Relaxed structures from a DFT study of one Sn atom on free-standing monolayer 1H-MoSe2 with two Se vacancies, one in each face and as close as they can be

They can include metastable forms and reference structures, such as a clean host or a free molecule. Learned potentials proposed many of the starting structures, and made any amorphous part.

A slab (Mo27Se52Sn), relaxed in r2SCAN+rVV10:
80
Lattice="14.8664 8.5831 0 -14.8664 8.5831 0 0 0 17" pbc="T T F"
Se 4.962 2.865 6.449
Se -1.553 2.682 6.509
Se 1.633 2.794 6.48
Se -9.946 5.749 6.474
Se -6.605 5.714 6.468
Se -3.274 5.655 6.479
Se 0.005 5.679 6.474
Se 3.297 5.714 6.461
Se 6.603 5.733 6.458
Se 9.909 5.721 6.464
Se -11.631 8.6 6.48
Se -8.27 8.582 6.461
Se -4.944 8.56 6.466
Se -1.645 8.568 6.47
Se 1.645 8.59 6.468
Se 4.941 8.605 6.466
Se 8.269 8.59 6.463
Se 11.646 8.567 6.477
Se -6.6 11.436 6.458
Se -3.293 11.45 6.463
Se 9.938 11.427 6.472
Se -0.002 11.478 6.472
Se 3.26 11.503 6.479
Se 6.597 11.458 6.47
Se -1.625 14.387 6.477
Se 1.545 14.481 6.509
Mo 1.556 0.898 8.131
Mo -3.257 3.732 8.13
Mo 0.043 3.765 8.142
Mo 3.312 3.795 8.111
Mo 6.611 3.817 8.112
Mo -4.938 6.646 8.123
Mo -1.636 6.647 8.127
Mo -11.585 6.738 8.142
Mo -8.269 6.678 8.121
Mo 1.649 6.667 8.121
Mo 4.946 6.683 8.116
Mo 8.258 6.679 8.118
Mo 11.556 6.672 8.139
Mo -6.606 9.526 8.116
Mo -3.297 9.533 8.119
Mo -0.003 9.549 8.125
Mo 6.606 9.545 8.119
Mo 9.937 9.523 8.121
Mo -9.925 9.555 8.111
Mo 3.286 9.568 8.123
Mo -4.954 12.396 8.118
Mo -1.651 12.428 8.121
Mo 4.938 12.426 8.127
Mo 8.268 12.39 8.125
Mo 1.603 12.48 8.129
Mo 13.362 9.264 8.15
Mo -0.163 15.523 8.151
Se -1.565 2.691 9.771
Se 1.664 2.796 9.79
Se 4.964 2.866 9.77
Se -9.928 5.745 9.786
Se -6.605 5.717 9.776
Se -3.278 5.665 9.775
Se 0.01 5.697 9.786
Se 3.302 5.71 9.772
Se 6.6 5.728 9.77
Se 9.891 5.711 9.785
Se -11.613 8.627 9.79
Se -8.271 8.589 9.771
Se -4.948 8.565 9.772
Se -1.649 8.573 9.777
Se 1.648 8.588 9.776
Se 4.943 8.599 9.771
Se 8.265 8.587 9.775
Se 11.606 8.552 9.805
Se -6.606 11.436 9.771
Se -3.297 11.448 9.775
Se 9.93 11.425 9.777
Se -0.008 11.471 9.777
Se 3.266 11.496 9.775
Se 6.599 11.452 9.777
Se -1.658 14.359 9.806
Se 1.547 14.466 9.771
Sn 0.049 0.029 10.551

A slab (Mo27Se52Sn), relaxed in r2SCAN+rVV10:
80
Lattice="14.8664 8.5831 0 -14.8664 8.5831 0 0 0 17" pbc="T T F"
Se -0.001 11.46 6.449
Se -1.596 2.82 6.477
Se 1.594 2.82 6.477
Se -4.927 2.869 6.472
Se 4.925 2.869 6.471
Se -6.625 5.746 6.47
Se -3.305 5.732 6.463
Se -0.001 5.747 6.464
Se 3.303 5.733 6.463
Se 6.623 5.747 6.47
Se -9.953 5.762 6.474
Se 9.95 5.762 6.474
Se -11.769 8.61 6.508
Se -8.333 8.614 6.479
Se -4.982 8.607 6.466
Se -1.664 8.604 6.458
Se 1.661 8.604 6.458
Se 4.98 8.608 6.466
Se 8.33 8.614 6.479
Se 11.767 8.61 6.509
Se -6.618 11.469 6.468
Se -3.301 11.476 6.461
Se 3.298 11.476 6.461
Se 6.615 11.469 6.468
Se -1.605 14.378 6.48
Se 1.602 14.378 6.48
Mo -6.597 3.834 8.125
Mo -3.28 3.821 8.121
Mo -0.001 3.845 8.139
Mo 3.278 3.822 8.121
Mo 6.594 3.834 8.125
Mo -8.293 6.699 8.127
Mo -4.964 6.695 8.119
Mo -1.656 6.698 8.118
Mo 1.653 6.698 8.118
Mo 4.961 6.695 8.119
Mo 8.29 6.699 8.127
Mo -10.007 9.56 8.129
Mo -6.644 9.559 8.122
Mo -3.315 9.564 8.116
Mo -0.001 9.555 8.112
Mo 3.313 9.564 8.116
Mo 6.641 9.559 8.122
Mo 10.004 9.56 8.129
Mo -4.95 12.428 8.121
Mo -1.632 12.423 8.111
Mo 1.628 12.424 8.111
Mo 4.947 12.428 8.121
Mo -3.241 15.269 8.142
Mo 3.238 15.27 8.142
Mo -0.002 15.392 8.131
Mo -1.342 0.985 8.151
Mo 1.341 0.984 8.15
Se -4.93 2.877 9.777
Se -1.604 2.862 9.806
Se 1.602 2.862 9.805
Se 4.928 2.877 9.777
Se -9.94 5.748 9.785
Se -6.619 5.748 9.776
Se -3.305 5.737 9.775
Se 3.303 5.737 9.775
Se 6.617 5.748 9.776
Se 9.937 5.748 9.785
Se -0.001 5.767 9.785
Se -11.755 8.616 9.771
Se -8.323 8.613 9.775
Se -4.976 8.608 9.771
Se -1.661 8.609 9.771
Se 1.659 8.609 9.77
Se 4.974 8.608 9.771
Se 8.32 8.613 9.775
Se 11.753 8.615 9.77
Se -6.614 11.467 9.776
Se -3.295 11.474 9.771
Se -0.001 11.457 9.77
Se 3.292 11.474 9.771
Se 6.612 11.468 9.776
Se -1.591 14.349 9.79
Se 1.588 14.35 9.79
Sn -0.001 17.132 10.551

A slab (Mo27Se52Sn), relaxed in r2SCAN+rVV10:
80
Lattice="14.8664 8.5831 0 -14.8664 8.5831 0 0 0 17" pbc="T T F"
Se 1.645 3.059 6.814
Se -6.559 5.638 6.834
Se -3.289 5.657 6.845
Se 6.551 5.7 6.846
Se -0.025 5.752 6.848
Se 3.278 5.95 6.754
Se -8.076 8.448 6.752
Se -11.396 8.48 6.812
Se -4.909 8.533 6.843
Se 11.517 8.508 6.782
Se -1.666 8.58 6.834
Se 4.935 8.649 6.843
Se 8.217 8.551 6.836
Se 1.602 8.667 6.835
Se -6.655 11.408 6.845
Se -3.354 11.424 6.836
Se 6.598 11.434 6.834
Se 9.908 11.375 6.846
Se -0.062 11.476 6.846
Se 3.254 11.49 6.843
Se -1.741 14.303 6.78
Se 4.968 14.269 6.846
Se -1.656 2.733 6.858
Se 4.839 2.796 6.915
Se 9.849 5.687 6.852
Se 1.538 14.366 6.856
Sn 0.752 0.433 8.502
Mo 2.985 1.724 8.5
Mo -3.309 3.737 8.501
Mo -0.087 3.843 8.502
Mo 6.566 3.792 8.5
Mo 3.233 4.228 8.501
Mo -8.181 6.608 8.499
Mo -4.929 6.614 8.5
Mo -1.668 6.677 8.501
Mo 4.925 6.745 8.501
Mo 8.196 6.652 8.501
Mo 11.519 6.651 8.501
Mo 1.632 6.778 8.501
Mo -9.589 9.269 8.499
Mo 13.05 9.345 8.501
Mo -6.563 9.477 8.499
Mo -3.301 9.521 8.5
Mo 6.596 9.548 8.5
Mo 9.878 9.461 8.501
Mo -0.049 9.574 8.5
Mo 3.263 9.591 8.5
Mo 8.266 12.338 8.5
Mo -5.008 12.356 8.5
Mo -1.735 12.407 8.5
Mo 1.582 12.433 8.499
Mo 4.948 12.384 8.499
Mo -0.25 15.212 8.5
Mo 3.283 15.171 8.499
Se -1.657 2.733 10.145
Se 4.84 2.794 10.085
Se 9.849 5.687 10.149
Se 1.538 14.366 10.143
Se 1.645 3.059 10.188
Se -6.56 5.638 10.166
Se -3.29 5.657 10.157
Se 6.551 5.7 10.155
Se -0.025 5.753 10.155
Se 3.278 5.95 10.248
Se -8.076 8.447 10.246
Se -11.395 8.479 10.187
Se -4.91 8.533 10.157
Se 11.517 8.508 10.221
Se -1.667 8.581 10.166
Se 4.935 8.649 10.158
Se 8.216 8.551 10.165
Se 1.603 8.668 10.166
Se -6.655 11.407 10.154
Se -3.354 11.424 10.164
Se 6.597 11.434 10.166
Se 9.907 11.375 10.155
Se -0.062 11.477 10.154
Se 3.254 11.49 10.156
Se -1.74 14.303 10.22
Se 4.968 14.269 10.152
